Relaxed point defects in YSi (Cmcm)

Each is one defect in a periodic cell, named by the atoms that it adds and removes. Nearby atoms may have rearranged, and its site needn't be the most stable one. Unless it was free, the lattice is the bulk crystal's, which may come from another functional.

One interstitial Cd atom (CdSi32Y32), relaxed in r2SCAN with the lattice free:
65
Lattice="8.6292 0 7.7366 0 -10.5983 -7.7366 17.2584 -21.1965 -15.4733" pbc="T T T"
Y 17.015 -30.473 -22.244
Si 19.418 -31.046 -20.283
Y 15.123 -28.012 -20.318
Si 17.214 -27.294 -18.297
Si 23.683 -31.04 -16.478
Y 19.418 -27.997 -16.407
Si 17.237 -25.697 -16.408
Y 12.929 -22.719 -16.45
Y 17.249 -22.705 -16.443
Si 21.601 -27.321 -14.507
Y 19.418 -25.038 -14.507
Si 15.054 -22.08 -14.507
Si 21.599 -25.697 -12.606
Y 17.249 -22.705 -12.571
Y 21.588 -22.705 -12.571
Si 10.789 -20.418 -12.577
Y 6.455 -17.414 -12.582
Y 10.789 -17.399 -12.607
Si 15.054 -20.441 -12.535
Si 8.585 -16.696 -10.717
Si 12.993 -16.696 -10.717
Y 23.733 -25.026 -10.639
Si 19.418 -22.045 -10.62
Y 12.942 -19.729 -10.632
Y 17.266 -19.729 -10.645
Y 10.789 -17.229 -9.056
Si 15.153 -20.441 -8.742
Si 19.418 -20.418 -8.7
Y 15.084 -17.414 -8.695
Si 8.64 -15.123 -8.726
Si 12.938 -15.123 -8.726
Y 4.329 -12.107 -8.706
Y 8.649 -12.121 -8.713
Y 17.259 -19.751 -6.77
Y 21.577 -19.751 -6.77
Si 12.931 -16.775 -6.77
Si 17.236 -16.722 -6.77
Y 10.789 -14.469 -6.77
Y 15.072 -14.441 -6.77
Si 6.524 -11.482 -6.77
Si 10.789 -11.427 -6.77
Y 4.563 -9.277 -6.77
Si 17.237 -15.098 -4.869
Si 12.938 -15.123 -4.815
Y 8.649 -12.121 -4.827
Y 12.929 -12.121 -4.827
Si 6.524 -9.843 -4.799
Y 2.16 -6.63 -4.484
Y 19.418 -14.394 -2.967
Y 15.104 -14.427 -2.902
Si 10.789 -11.447 -2.92
Si 15.104 -11.442 -2.902
Y 4.312 -9.131 -2.909
Y 8.636 -9.131 -2.895
Si 4.364 -6.097 -2.823
Si 10.789 -9.849 -0.994
Y 6.494 -6.816 -0.959
Si 4.341 -4.5 -0.935
Cd 10.789 -7.974 0.966
Si 8.647 -6.176 0.966
Y 6.506 -3.843 0.966
Si 2.16 -0.841 0.966
Si 8.64 -4.525 2.922
Si 6.474 -0.844 4.835
Y 10.789 -3.796 4.9
